Relaxed point defects in Li2Zn2W2O9 (P-3c1)

Each is one defect in a periodic cell, named by the atoms that it adds and removes. Nearby atoms may have rearranged, and its site needn't be the most stable one. Unless it was free, the lattice is the bulk crystal's, which may come from another functional.

O in place of one Zn atom (Li16O73W16Zn15, charge -4), loosely relaxed in r2SCAN:
120
Lattice="10.2738 0 0 5.1369 8.8974 0 0 0 14.131" pbc="T T T"
Li 12.854 7.357 0.14
Li 10.234 2.947 0.237
Li 7.668 7.437 0.169
Li 5.094 2.972 0.412
O 8.538 5.808 0.998
O 11.211 4.501 1.082
O 11.042 7.426 1.086
O 3.525 0.035 1.198
O 8.63 0.132 1.169
O 0.91 1.367 1.18
O 8.361 2.971 1.221
O 3.45 5.79 1.189
O 5.848 7.454 1.191
O 6.016 1.315 1.275
O 3.27 2.963 1.318
O 6.037 4.549 1.254
W 10.248 0.021 1.942
W 7.745 4.537 1.918
W 12.74 4.491 1.982
W 10.283 8.763 1.95
Zn 7.699 1.529 2.766
Zn 2.555 1.593 2.815
Zn 5.1 5.948 2.755
O 8.996 4.437 3.434
O 6.935 5.744 3.427
O 1.487 0.087 3.48
O 4.413 1.194 3.509
O 9.549 1.224 3.479
O 12.157 3.309 3.547
O 3.995 4.554 3.52
O 12.162 5.777 3.454
O 9.559 7.587 3.513
O 4.45 7.667 3.455
O 11.746 8.879 3.51
O 6.908 3.168 3.559
Zn 10.267 5.803 3.931
Zn 5.047 3.014 4.07
Zn 7.635 7.426 4.234
Zn 12.937 7.441 4.297
W 10.292 0.221 5.028
W 7.7 4.371 5.039
W 5.148 0.084 5.075
W 12.79 4.415 5.139
O 3.687 3.006 5.537
O 10.956 4.739 5.456
O 8.445 5.928 5.665
O 13.569 5.983 5.698
O 6.06 7.648 5.676
O 6.084 4.447 5.81
O 11.171 7.558 5.764
O 8.669 8.819 5.82
O 13.813 8.871 5.792
O 5.938 1.449 5.888
O 11.042 1.536 5.927
O 8.519 3.096 5.936
Li 5.114 6.05 6.551
Li 10.378 3.252 6.742
Li 7.746 1.483 6.867
Li 10.287 5.998 6.874
Li 2.537 1.744 6.955
O 12.438 3.919 7.003
Li 5.121 3.046 7.093
Li 7.672 7.475 7.114
Li 12.799 7.317 7.305
O 4.251 1.366 8.194
O 9.336 4.549 8.229
O 9.492 7.442 8.24
O 6.703 8.857 8.238
O 6.734 0.058 8.327
O 6.989 2.944 8.291
O 6.803 5.775 8.254
O 4.356 7.347 8.283
O 9.28 1.24 8.364
O 4.243 4.459 8.377
O 11.851 5.875 8.438
O 1.713 2.614 8.789
W 2.482 4.293 8.849
W 5.061 0.012 8.99
W 7.719 4.425 8.989
W 5.128 8.798 9.032
Zn 5.079 5.816 9.69
Zn 7.694 1.421 9.788
Zn 10.302 5.891 9.791
Zn 2.503 1.472 10.139
O 3.258 5.618 10.517
O 8.763 8.873 10.544
O 10.889 1.116 10.64
O 5.827 1.231 10.577
O 8.439 3.136 10.559
O 3.355 3.195 10.606
O 6.287 4.414 10.561
O 11.384 4.395 10.556
O 8.452 5.666 10.553
O 5.797 7.524 10.581
O 10.917 7.634 10.594
O 13.879 8.794 10.644
Zn 12.764 7.286 11.154
Zn 10.29 2.921 11.295
Zn 7.661 7.36 11.342
Zn 5.153 2.954 11.376
W 2.586 4.43 12.085
W 7.702 4.395 12.109
W 10.274 8.873 12.14
W 15.317 8.803 12.176
O 4.356 1.445 12.832
O 11.922 3.048 12.794
O 9.333 4.263 12.838
O 6.978 5.873 12.824
O 12.114 5.922 12.778
O 9.319 7.52 12.831
O 6.724 8.707 12.838
O 9.502 1.384 12.919
O 6.773 3.047 12.854
O 4.184 4.325 12.906
O 14.462 7.434 12.938
O 11.864 8.803 12.926
Li 2.539 1.522 13.984
Li 7.653 1.456 13.999
Li 5.099 5.863 13.994
Li 10.281 5.9 14.066

O in place of one Zn atom (Li16O73W16Zn15, charge -1, atomic moments summing to 0.9 μB), loosely relaxed in r2SCAN:
120
Lattice="10.2738 0 0 5.1369 8.8974 0 0 0 14.131" pbc="T T T"
Li 12.842 7.443 0.126
Li 5.158 2.961 0.214
Li 7.682 7.392 0.238
Li 10.294 2.951 0.34
O 3.46 5.839 1.047
O 8.616 0.088 1.143
O 3.54 0.073 1.212
O 0.909 1.286 1.227
O 6.057 1.337 1.21
O 3.284 2.985 1.207
O 6.062 4.54 1.24
O 8.634 5.776 1.211
O 5.833 7.382 1.247
O 11.026 7.4 1.208
O 8.413 2.946 1.289
O 11.23 4.556 1.32
W 2.676 4.518 1.916
W 7.694 4.45 1.99
W 15.332 8.847 1.966
W 10.329 8.865 1.962
Zn 2.572 1.253 2.597
Zn 10.228 5.87 2.77
Zn 7.736 1.522 2.875
Zn 5.174 5.928 2.88
O 1.898 2.978 3.428
O 3.971 4.456 3.428
O 9.535 1.107 3.505
O 4.401 1.245 3.511
O 6.939 3.172 3.549
O 12.073 5.628 3.534
O 6.971 5.701 3.5
O 9.549 7.619 3.513
O 14.616 7.56 3.466
O 6.571 8.842 3.537
O 11.724 8.889 3.507
O 9.053 4.464 3.552
O 11.027 3.259 4.113
Zn 5.065 3.013 4.311
Zn 7.671 7.363 4.33
Zn 12.859 7.429 4.342
W 5.095 0.007 5.065
W 10.28 0.105 5.073
W 7.785 4.371 5.096
W 12.629 4.512 5.137
O 3.355 3.12 5.716
O 6.06 4.311 5.74
O 6.014 7.539 5.746
O 5.806 1.469 5.825
O 8.404 5.896 5.848
O 13.526 5.925 5.791
O 11.184 7.554 5.794
O 8.62 8.765 5.83
O 13.77 8.801 5.807
O 11.021 1.41 5.99
O 8.568 3.068 5.98
O 11.267 4.515 6.244
Li 5.138 5.922 6.638
Li 2.564 1.504 6.857
Li 7.707 1.45 6.857
Li 10.181 6.011 6.935
Li 5.191 3.012 7.246
Li 10.259 2.969 7.173
Li 7.622 7.418 7.236
Li 12.841 7.416 7.267
O 1.639 0.112 8.326
O 6.761 0.127 8.292
O 4.219 1.379 8.287
O 9.342 1.366 8.336
O 6.978 2.985 8.337
O 4.197 4.56 8.273
O 6.781 5.82 8.33
O 4.41 7.435 8.299
O 9.543 7.447 8.299
O 1.855 2.974 8.356
O 9.337 4.599 8.37
O 11.946 5.863 8.405
W 5.126 0.02 9.026
W 10.27 0.002 9.038
W 2.583 4.459 9.053
W 7.694 4.459 9.067
Zn 2.554 1.495 9.829
Zn 7.71 1.496 9.836
Zn 5.143 5.939 9.786
Zn 10.276 5.928 9.866
O 3.686 0.017 10.59
O 8.821 0.005 10.598
O 5.862 1.266 10.588
O 10.991 1.259 10.61
O 3.302 3.196 10.606
O 8.428 3.202 10.624
O 11.399 4.443 10.624
O 6.258 4.466 10.619
O 3.318 5.696 10.603
O 8.427 5.719 10.634
O 5.856 7.644 10.592
O 10.994 7.653 10.59
Zn 12.844 7.41 11.32
Zn 5.144 2.973 11.369
Zn 10.272 2.968 11.385
Zn 7.7 7.431 11.362
W 5.139 0.004 12.148
W 10.271 0.004 12.155
W 2.569 4.444 12.161
W 7.709 4.457 12.185
O 4.417 1.479 12.878
O 9.558 1.475 12.891
O 6.788 3.093 12.903
O 11.933 3.091 12.913
O 4.208 4.329 12.884
O 9.342 4.333 12.917
O 6.986 5.926 12.917
O 12.119 5.929 12.864
O 9.362 7.545 12.882
O 14.487 7.538 12.865
O 6.774 8.771 12.88
O 11.91 8.789 12.875
Li 2.557 1.485 13.879
Li 10.287 5.917 13.944
Li 5.15 5.953 13.948
Li 7.718 1.487 13.969

O in place of one Zn atom (Li16O73W16Zn15, charge -3, atomic moments summing to 0.9 μB), loosely relaxed in r2SCAN:
120
Lattice="10.2738 0 0 5.1369 8.8974 0 0 0 14.131" pbc="T T T"
Li 10.217 2.937 0.24
Li 7.671 7.441 0.18
Li 12.855 7.371 0.156
Li 5.116 2.973 0.398
O 8.546 5.813 1.007
O 11.211 4.503 1.073
O 11.036 7.438 1.089
O 3.52 0.051 1.207
O 8.628 0.135 1.163
O 0.913 1.366 1.188
O 8.364 2.979 1.226
O 3.45 5.79 1.216
O 5.844 7.453 1.184
O 6.016 1.326 1.27
O 3.27 2.964 1.302
O 6.043 4.563 1.263
W 10.243 0.017 1.939
W 7.75 4.543 1.926
W 10.283 8.78 1.95
W 12.736 4.472 1.967
Zn 7.703 1.541 2.749
Zn 5.1 5.937 2.736
Zn 2.547 1.578 2.79
O 9.01 4.448 3.443
O 6.933 5.741 3.437
O 4.449 7.655 3.449
O 1.479 0.085 3.482
O 4.399 1.222 3.523
O 9.542 1.214 3.478
O 12.155 3.314 3.544
O 4.005 4.531 3.545
O 12.157 5.776 3.464
O 9.552 7.608 3.518
O 11.732 8.896 3.508
O 6.914 3.174 3.564
Zn 10.257 5.831 3.93
Zn 5.064 3.006 4.127
Zn 7.623 7.427 4.24
Zn 12.934 7.472 4.278
W 10.285 0.213 5.024
W 7.696 4.374 5.039
W 5.137 0.089 5.075
W 12.804 4.458 5.082
O 10.968 4.783 5.477
O 3.662 3.043 5.615
O 8.452 5.929 5.666
O 13.579 5.996 5.681
O 6.054 7.645 5.681
O 6.079 4.444 5.814
O 11.173 7.574 5.767
O 8.66 8.817 5.827
O 13.804 8.864 5.787
O 5.915 1.474 5.872
O 11.038 1.529 5.923
O 8.517 3.097 5.931
Li 5.136 6.068 6.557
Li 10.331 3.209 6.723
Li 7.741 1.477 6.856
Li 2.528 1.615 6.948
O 12.383 3.945 6.917
Li 10.238 6.031 6.877
Li 5.165 3.021 7.131
Li 7.669 7.47 7.134
Li 12.809 7.348 7.281
O 4.262 1.341 8.192
O 9.328 4.54 8.234
O 6.708 8.868 8.24
O 6.746 0.042 8.311
O 6.976 2.936 8.288
O 6.785 5.765 8.263
O 4.364 7.338 8.28
O 9.503 7.416 8.251
O 9.287 1.241 8.351
O 4.211 4.444 8.351
O 11.845 5.815 8.393
O 1.812 2.628 8.712
W 2.503 4.309 8.924
W 7.711 4.414 8.99
W 5.125 8.798 9.025
W 10.217 8.89 8.989
Zn 5.093 5.833 9.709
Zn 7.698 1.415 9.785
Zn 10.288 5.885 9.801
Zn 2.509 1.456 10.122
O 3.257 5.614 10.507
O 8.777 8.863 10.542
O 10.899 1.143 10.621
O 5.835 1.215 10.566
O 8.423 3.137 10.558
O 3.351 3.187 10.624
O 6.268 4.411 10.564
O 11.385 4.377 10.557
O 8.439 5.66 10.555
O 5.808 7.543 10.582
O 10.934 7.614 10.59
O 13.894 8.794 10.632
Zn 12.778 7.297 11.219
Zn 10.265 2.919 11.329
Zn 5.164 2.934 11.385
Zn 7.668 7.359 11.35
W 2.587 4.415 12.109
W 7.693 4.398 12.114
W 10.274 8.862 12.134
W 15.329 8.815 12.167
O 4.366 1.439 12.826
O 11.922 3.048 12.82
O 9.328 4.262 12.836
O 6.976 5.877 12.829
O 12.116 5.918 12.776
O 9.322 7.515 12.835
O 6.73 8.72 12.835
O 9.51 1.399 12.905
O 6.766 3.049 12.859
O 4.185 4.33 12.917
O 14.463 7.448 12.927
O 11.873 8.791 12.91
Li 2.541 1.495 13.979
Li 7.653 1.458 13.987
Li 5.114 5.878 13.992
Li 10.272 5.912 14.057

O in place of one Zn atom (Li16O73W16Zn15, charge +1, atomic moments summing to 0.9 μB), loosely relaxed in r2SCAN:
120
Lattice="10.2738 0 0 5.1369 8.8974 0 0 0 14.131" pbc="T T T"
Li 5.109 2.922 0.088
Li 12.82 7.452 0.097
Li 10.276 2.943 0.211
Li 7.668 7.421 0.171
O 6.016 4.503 1.137
O 3.503 5.812 1.097
O 3.503 0.118 1.189
O 8.632 0.054 1.165
O 6.043 1.401 1.209
O 10.994 7.47 1.216
O 0.893 1.294 1.253
O 8.423 2.939 1.329
O 11.221 4.641 1.261
O 8.643 5.726 1.333
O 5.866 7.328 1.287
O 3.181 2.974 1.381
W 5.127 0.053 1.946
W 7.582 4.409 1.933
W 12.878 4.577 1.955
W 5.09 8.818 1.964
Zn 2.519 1.42 2.642
Zn 10.331 6.05 2.599
Zn 7.733 1.449 2.734
Zn 5.197 5.898 2.848
O 6.568 0.025 3.496
O 9.51 1.057 3.497
O 4.359 1.261 3.489
O 3.959 4.403 3.519
O 7.126 5.6 3.512
O 12.167 5.733 3.55
O 4.423 7.527 3.499
O 9.545 7.641 3.513
O 6.601 8.89 3.537
O 7.104 3.213 3.56
O 11.766 3.232 3.598
O 9.688 4.307 3.641
O 10.393 3.195 3.913
Zn 12.9 7.535 4.337
Zn 5.029 2.92 4.399
Zn 7.698 7.402 4.354
W 10.323 0.094 5.09
W 10.258 8.878 5.059
W 7.627 4.338 5.181
W 12.794 4.612 5.18
O 8.441 5.84 5.741
O 5.807 1.5 5.756
O 3.395 3.142 5.753
O 6.078 7.546 5.762
O 11.22 7.567 5.805
O 8.651 8.76 5.832
O 13.806 8.804 5.803
O 6.005 4.34 5.902
O 13.615 5.992 5.925
O 11.03 1.447 5.951
O 8.513 3.056 5.978
O 11.262 4.517 6.013
Li 7.716 1.424 6.897
Li 2.566 1.538 6.881
Li 5.164 6.03 6.894
Li 10.205 5.973 6.913
Li 10.265 2.987 7.159
Li 12.855 7.422 7.345
Li 7.658 7.477 7.323
Li 5.142 3.002 7.4
O 1.633 0.131 8.327
O 6.753 0.123 8.282
O 4.217 1.373 8.297
O 9.338 1.362 8.323
O 1.847 2.993 8.319
O 4.194 4.571 8.331
O 9.33 4.586 8.324
O 6.793 5.824 8.309
O 4.422 7.437 8.315
O 9.535 7.444 8.28
O 6.965 2.993 8.351
O 11.927 5.842 8.368
W 5.125 0.006 9.026
W 10.268 0.017 9.05
W 7.701 4.469 9.061
W 12.832 4.457 9.064
Zn 2.554 1.488 9.835
Zn 7.699 1.497 9.84
Zn 5.124 5.941 9.842
Zn 10.271 5.928 9.849
O 3.681 0.006 10.586
O 8.817 0.009 10.6
O 5.852 1.259 10.587
O 10.989 1.258 10.612
O 3.279 3.189 10.614
O 8.425 3.203 10.616
O 11.388 4.444 10.623
O 6.253 4.471 10.616
O 3.294 5.696 10.624
O 8.429 5.707 10.618
O 5.853 7.646 10.602
O 10.986 7.648 10.578
Zn 5.135 2.973 11.305
Zn 7.697 7.419 11.337
Zn 12.834 7.414 11.305
Zn 10.264 2.964 11.355
W 5.119 0.002 12.136
W 10.263 0 12.154
W 7.703 4.445 12.169
W 12.832 4.439 12.172
O 4.398 1.467 12.882
O 9.549 1.471 12.897
O 6.785 3.085 12.893
O 11.916 3.092 12.927
O 4.19 4.313 12.907
O 9.327 4.329 12.926
O 6.991 5.913 12.917
O 12.114 5.92 12.886
O 9.351 7.535 12.877
O 14.48 7.539 12.874
O 6.757 8.765 12.896
O 11.892 8.788 12.865
Li 2.521 1.442 13.834
Li 7.695 1.463 13.844
Li 10.282 5.93 13.8
Li 5.123 5.955 13.839

O in place of one W atom (Li16O73W15Zn16, charge -2), loosely relaxed in r2SCAN:
120
Lattice="10.2738 0 0 5.1369 8.8974 0 0 0 14.131" pbc="T T T"
Li 5.149 2.953 0.145
Li 10.194 2.884 0.282
Li 7.738 7.511 0.267
Li 13.007 7.437 0.385
O 6.036 1.361 1.095
O 3.268 2.973 1.126
O 6.085 4.582 1.099
O 8.682 0.175 1.156
O 0.818 1.146 1.179
O 8.427 3.003 1.228
O 11.231 4.574 1.217
O 8.61 5.827 1.238
O 10.989 7.44 1.245
O 5.738 7.704 1.173
O 3.501 0.145 1.289
O 3.543 5.788 1.287
O 0.059 0.014 1.631
W 7.653 4.468 1.947
W 5.189 0.059 1.966
W 2.585 4.394 1.963
Zn 8.077 1.305 2.701
Zn 2.371 1.283 2.769
Zn 10.281 5.96 2.787
Zn 5.052 6.229 2.777
O 6.593 0.085 3.448
O 1.904 3.14 3.441
O 6.879 5.69 3.439
O 4.378 1.262 3.516
O 7.036 3.171 3.49
O 4.027 4.467 3.529
O 9.136 4.502 3.527
O 12.116 5.681 3.535
O 9.567 7.662 3.555
O 9.571 1.405 3.837
O 14.569 7.615 3.794
O 6.688 8.846 3.818
Zn 5.173 2.961 4.151
Zn 10.334 3.052 4.302
Zn 7.695 7.328 4.302
Zn 12.773 7.462 4.342
W 7.682 4.411 5.045
W 0.007 0.013 5.105
W 5.103 0.036 5.065
W 2.622 4.446 5.067
O 11.204 4.3 5.73
O 8.388 5.938 5.734
O 11.216 7.56 5.748
O 5.879 1.501 5.771
O 3.474 3.052 5.804
O 6.035 4.348 5.767
O 8.556 3.15 5.931
O 13.544 5.841 5.944
O 10.979 1.445 6.018
O 6.046 7.547 5.966
O 8.715 8.818 5.957
O 13.791 8.774 5.975
Li 7.753 1.427 6.735
Li 5.162 5.998 6.743
Li 2.497 1.466 6.773
Li 10.264 5.926 6.75
Li 10.292 2.859 7.219
Li 5.135 2.958 7.17
Li 7.598 7.442 7.204
Li 12.927 7.483 7.215
O 6.776 0.101 8.306
O 4.236 1.357 8.316
O 1.85 2.966 8.32
O 6.968 2.98 8.299
O 4.207 4.536 8.312
O 9.341 4.564 8.293
O 6.793 5.805 8.309
O 11.916 5.792 8.299
O 9.567 7.408 8.294
O 1.647 0.103 8.375
O 9.342 1.36 8.383
O 4.412 7.402 8.369
W 2.571 4.444 9.032
W 7.706 4.439 9.024
W 10.278 8.883 9.028
W 5.136 8.887 9.073
Zn 2.569 1.469 9.804
Zn 7.713 1.471 9.805
Zn 5.131 5.927 9.8
Zn 10.277 5.92 9.783
O 0.73 1.244 10.622
O 5.878 1.244 10.586
O 3.29 3.173 10.596
O 8.429 3.193 10.584
O 11.388 4.435 10.601
O 6.255 4.458 10.588
O 3.285 5.689 10.594
O 8.435 5.706 10.594
O 5.86 7.627 10.624
O 11.005 7.623 10.597
O 8.839 8.886 10.592
O 13.968 8.887 10.636
Zn 5.147 2.957 11.316
Zn 10.265 2.954 11.365
Zn 7.71 7.415 11.362
Zn 12.848 7.397 11.408
W 7.711 4.46 12.146
W 10.29 8.882 12.146
W 2.557 4.42 12.152
W 5.146 8.886 12.181
O 4.431 1.47 12.853
O 9.57 1.48 12.88
O 6.797 3.087 12.852
O 11.928 3.065 12.896
O 4.205 4.319 12.864
O 9.341 4.333 12.884
O 6.986 5.925 12.886
O 12.128 5.899 12.883
O 9.365 7.543 12.905
O 14.508 7.518 12.904
O 6.803 8.778 12.866
O 11.924 8.772 12.87
Li 2.637 1.428 13.906
Li 7.755 1.515 13.945
Li 5.073 5.848 13.896
Li 10.295 5.93 13.988

O in place of one W atom (Li16O73W15Zn16, charge -4), loosely relaxed in r2SCAN:
120
Lattice="10.2738 0 0 5.1369 8.8974 0 0 0 14.131" pbc="T T T"
Li 5.214 5.719 0.052
Li 5.037 2.815 0.192
Li 12.967 7.564 0.322
Li 7.884 7.343 0.359
Li 10.045 3.145 0.569
O 10.164 0.227 1.007
O 8.702 0.394 1.148
O 6.021 1.325 1.128
O 3.253 3.001 1.12
O 3.435 5.865 1.146
O 10.933 1.468 1.191
O 5.898 4.164 1.151
O 8.79 5.747 1.218
O 6.476 6.522 1.235
O 10.973 7.477 1.24
O 3.447 0.185 1.32
O 8.295 3.19 1.341
O 11.254 4.558 1.269
W 5.134 0.055 2.003
W 2.664 4.477 1.952
W 7.372 4.761 1.956
Zn 5.499 7.441 2.477
Zn 2.175 1.303 2.675
Zn 8.02 1.633 2.673
Zn 10.189 5.885 2.713
O 6.593 0.13 3.468
O 1.859 3.101 3.465
O 6.966 3.26 3.526
O 3.919 4.454 3.524
O 12.037 5.657 3.522
O 4.386 1.27 3.574
O 9.116 4.49 3.638
O 6.96 5.721 3.609
O 9.583 7.652 3.559
O 6.59 8.739 3.659
O 14.514 7.652 3.828
O 9.48 1.382 3.9
Zn 5.132 3.029 4.058
Zn 12.692 7.397 4.11
Zn 10.318 3.053 4.156
Zn 7.74 7.408 4.46
W 5.159 0.067 5.073
W 2.588 4.402 5.056
W 7.714 4.421 5.094
W 10.188 0.034 5.158
O 11.262 7.565 5.726
O 3.473 3.04 5.821
O 6.036 4.324 5.796
O 11.188 4.279 5.761
O 5.906 1.47 5.886
O 13.524 5.814 5.916
O 8.388 5.937 5.868
O 6.054 7.566 5.938
O 8.723 8.791 5.918
O 11.06 1.421 5.969
O 8.558 3.12 5.976
O 13.814 8.799 6.123
Li 5.163 5.956 6.589
Li 10.262 5.894 6.716
Li 2.547 1.463 6.771
Li 7.725 1.474 6.837
Li 10.311 2.88 7.115
Li 5.163 2.988 7.11
Li 7.599 7.402 7.223
Li 12.883 7.411 7.162
O 4.233 1.329 8.323
O 1.858 2.942 8.293
O 6.992 2.949 8.305
O 4.212 4.513 8.289
O 9.36 4.549 8.286
O 6.803 5.791 8.309
O 11.932 5.778 8.288
O 9.588 7.39 8.299
O 1.661 0.07 8.412
O 6.786 0.095 8.354
O 9.376 1.344 8.414
O 4.43 7.385 8.42
W 2.581 4.414 9.01
W 7.724 4.423 9.011
W 10.275 8.865 9.049
W 5.148 8.871 9.123
Zn 2.569 1.442 9.832
Zn 7.72 1.443 9.848
Zn 5.152 5.913 9.799
Zn 10.297 5.898 9.784
O 5.866 1.228 10.612
O 3.311 3.15 10.561
O 8.461 3.17 10.563
O 6.269 4.425 10.554
O 11.401 4.404 10.572
O 3.296 5.669 10.569
O 8.455 5.679 10.572
O 11.014 7.603 10.611
O 8.835 8.849 10.601
O 0.748 1.209 10.663
O 5.854 7.608 10.693
O 13.966 8.868 10.662
Zn 10.297 2.923 11.438
Zn 5.153 2.955 11.356
Zn 7.703 7.378 11.434
Zn 12.86 7.376 11.42
W 2.577 4.424 12.123
W 7.748 4.4 12.117
W 10.28 8.864 12.166
W 5.137 8.873 12.263
O 9.521 1.495 12.833
O 6.804 3.036 12.803
O 11.961 3.049 12.834
O 4.224 4.297 12.821
O 7.001 5.866 12.795
O 12.114 5.888 12.849
O 4.403 1.439 12.876
O 9.372 4.307 12.875
O 9.356 7.508 12.898
O 14.452 7.52 12.944
O 11.9 8.749 12.901
O 6.792 8.771 12.951
Li 2.445 1.487 13.992
Li 10.31 5.892 14.047
Li 7.733 1.72 14.073

O in place of one W atom (Li16O73W15Zn16, charge -6), loosely relaxed in r2SCAN:
120
Lattice="10.2738 0 0 5.1369 8.8974 0 0 0 14.131" pbc="T T T"
Li 7.509 1.609 0.018
Li 4.993 2.926 0.125
Li 5.209 5.784 0.123
Li 12.776 7.491 0.232
Li 10.071 2.956 0.53
Li 8.034 7.323 0.507
O 0.174 0.214 0.585
O 0.982 1.409 0.956
O 5.764 1.503 1.067
O 3.292 2.979 1.094
O 5.894 4.186 1.148
O 11.243 4.458 1.211
O 8.802 5.646 1.236
O 13.647 5.855 1.193
O 8.285 3.117 1.299
O 6.534 6.512 1.288
O 10.849 7.307 1.274
O 3.599 0.051 1.356
O 12.782 8.878 1.562
W 2.613 4.403 1.937
W 5.352 0.06 2.007
W 7.37 4.736 1.976
Zn 5.613 7.856 2.196
Zn 2.452 1.293 2.648
Zn 8.067 1.616 2.569
Zn 10.167 5.898 2.796
Zn 12.928 7.483 2.978
O 1.868 3.132 3.431
O 4.37 1.234 3.52
O 6.975 3.228 3.52
O 3.944 4.435 3.51
O 12.097 5.731 3.469
O 7.002 5.677 3.635
O 6.62 8.84 3.604
O 6.469 0.014 3.669
O 9.157 4.426 3.658
O 9.536 7.587 3.669
O 14.654 7.64 3.71
O 9.46 1.356 3.824
Zn 5.126 2.949 3.916
Zn 10.37 2.98 4.24
Zn 7.67 7.425 4.392
W 2.634 4.509 5.031
W 7.731 4.394 5.108
W 15.267 8.885 5.089
W 10.269 8.815 5.161
O 11.222 4.339 5.718
O 3.442 3.098 5.807
O 6.068 4.312 5.832
O 5.834 1.411 5.898
O 11.004 1.433 5.877
O 8.381 5.888 5.913
O 6.038 7.567 5.901
O 8.602 8.796 5.903
O 8.575 3.071 5.983
O 13.585 5.854 5.954
O 11.087 7.507 6.037
O 13.799 8.801 6.102
Li 2.51 1.484 6.616
Li 5.202 5.944 6.607
Li 7.649 1.446 6.808
Li 10.25 5.849 6.758
Li 5.122 2.97 7.008
Li 12.824 7.389 7.039
Li 10.283 2.823 7.117
Li 7.603 7.449 7.171
O 4.233 1.347 8.335
O 1.834 2.956 8.286
O 6.983 2.99 8.296
O 4.2 4.524 8.29
O 9.351 4.567 8.296
O 6.793 5.828 8.332
O 11.922 5.785 8.316
O 6.804 0.121 8.377
O 9.578 7.405 8.376
O 1.643 0.09 8.502
O 9.373 1.347 8.527
O 4.431 7.418 8.522
W 2.575 4.414 9.011
W 7.712 4.447 9.017
W 5.153 0.004 9.064
W 5.153 8.882 9.272
Zn 10.287 5.936 9.814
Zn 2.564 1.444 9.883
Zn 7.752 1.452 9.912
Zn 5.159 5.951 9.862
O 5.89 1.252 10.611
O 3.31 3.174 10.563
O 8.453 3.218 10.563
O 6.256 4.442 10.565
O 11.394 4.433 10.589
O 3.292 5.697 10.577
O 8.433 5.726 10.59
O 11.052 7.628 10.642
O 8.869 8.861 10.612
O 8.856 0.039 10.83
O 0.775 1.235 10.777
O 5.815 7.625 10.814
Zn 5.155 2.958 11.36
Zn 10.29 2.951 11.458
Zn 7.682 7.416 11.476
Zn 12.918 7.422 11.463
W 7.74 4.428 12.132
W 2.589 4.474 12.129
W 10.282 8.856 12.174
W 0.056 0.059 12.549
O 4.401 1.46 12.824
O 6.806 3.046 12.799
O 11.989 3.106 12.832
O 4.239 4.329 12.824
O 6.978 5.869 12.827
O 6.979 8.819 12.847
O 9.523 1.645 12.887
O 9.375 4.376 12.861
O 12.138 5.941 12.875
O 9.397 7.497 12.923
O 11.903 8.795 12.921
O 14.483 7.53 13.06
Li 2.638 1.393 14.003
Li 10.299 5.813 14.113

O in place of one W atom (Li16O73W15Zn16, charge -1, atomic moments summing to 0.9 μB), loosely relaxed in r2SCAN:
120
Lattice="10.2738 0 0 5.1369 8.8974 0 0 0 14.131" pbc="T T T"
Li 5.153 2.96 0.141
Li 10.194 2.897 0.235
Li 7.736 7.513 0.234
Li 13 7.438 0.327
O 6.052 1.36 1.121
O 3.253 2.967 1.139
O 6.079 4.597 1.121
O 8.69 0.17 1.162
O 0.805 1.125 1.18
O 8.427 3.002 1.234
O 11.224 4.579 1.232
O 8.611 5.83 1.243
O 5.727 7.706 1.199
O 3.501 0.149 1.281
O 3.537 5.792 1.276
O 10.99 7.444 1.253
O 0.049 0.017 1.629
W 7.66 4.471 1.948
W 5.186 0.056 1.968
W 2.583 4.406 1.961
Zn 2.389 1.308 2.719
Zn 8.055 1.329 2.687
Zn 5.07 6.188 2.738
Zn 10.278 5.965 2.774
O 1.889 3.145 3.449
O 6.89 5.698 3.449
O 6.6 0.071 3.464
O 4.379 1.263 3.519
O 7.04 3.169 3.495
O 4.019 4.459 3.524
O 9.138 4.5 3.53
O 12.125 5.71 3.534
O 9.543 7.662 3.554
O 9.577 1.375 3.838
O 14.6 7.612 3.781
O 6.662 8.835 3.777
Zn 5.177 2.964 4.169
Zn 10.323 3.061 4.286
Zn 7.703 7.314 4.33
Zn 12.773 7.451 4.35
W 5.103 0.035 5.068
W 10.244 0.047 5.15
W 2.623 4.439 5.065
W 7.687 4.401 5.053
O 11.209 4.29 5.729
O 8.384 5.928 5.749
O 11.212 7.558 5.748
O 5.872 1.492 5.789
O 3.479 3.056 5.81
O 6.037 4.334 5.767
O 8.573 3.133 5.921
O 13.548 5.862 5.908
O 6.053 7.557 5.909
O 8.686 8.814 5.917
O 11.008 1.435 6.023
O 13.76 8.756 5.97
Li 7.713 1.448 6.812
Li 10.265 5.921 6.784
Li 5.169 5.971 6.786
Li 2.544 1.481 6.851
Li 5.14 2.958 7.206
Li 7.623 7.433 7.241
Li 10.293 2.896 7.263
Li 12.891 7.444 7.275
O 6.774 0.103 8.307
O 4.233 1.358 8.313
O 1.854 2.967 8.316
O 6.976 2.976 8.297
O 4.207 4.547 8.298
O 9.342 4.563 8.291
O 6.79 5.802 8.297
O 11.917 5.793 8.295
O 9.562 7.413 8.286
O 1.648 0.103 8.366
O 9.347 1.354 8.368
O 4.423 7.406 8.354
W 2.576 4.446 9.029
W 7.706 4.441 9.02
W 10.274 8.884 9.027
W 5.139 8.887 9.074
Zn 2.569 1.47 9.83
Zn 7.713 1.471 9.831
Zn 5.135 5.93 9.82
Zn 10.277 5.921 9.797
O 0.73 1.245 10.621
O 5.873 1.244 10.588
O 3.292 3.178 10.591
O 8.43 3.193 10.582
O 11.392 4.437 10.599
O 6.259 4.455 10.583
O 3.288 5.692 10.588
O 8.435 5.702 10.59
O 5.863 7.63 10.624
O 11.005 7.626 10.593
O 8.838 8.885 10.591
O 13.971 8.887 10.632
Zn 5.145 2.961 11.317
Zn 10.265 2.956 11.358
Zn 7.714 7.411 11.359
Zn 12.85 7.4 11.391
W 2.556 4.424 12.149
W 7.712 4.457 12.145
W 10.293 8.882 12.148
W 5.149 8.886 12.181
O 4.431 1.466 12.857
O 9.569 1.479 12.879
O 6.795 3.087 12.853
O 11.925 3.069 12.896
O 4.205 4.315 12.86
O 9.341 4.331 12.884
O 6.987 5.925 12.88
O 12.132 5.903 12.881
O 9.368 7.539 12.899
O 14.512 7.517 12.901
O 6.804 8.777 12.872
O 11.927 8.771 12.875
Li 2.631 1.439 13.868
Li 7.758 1.504 13.913
Li 5.084 5.853 13.852
Li 10.292 5.934 13.953
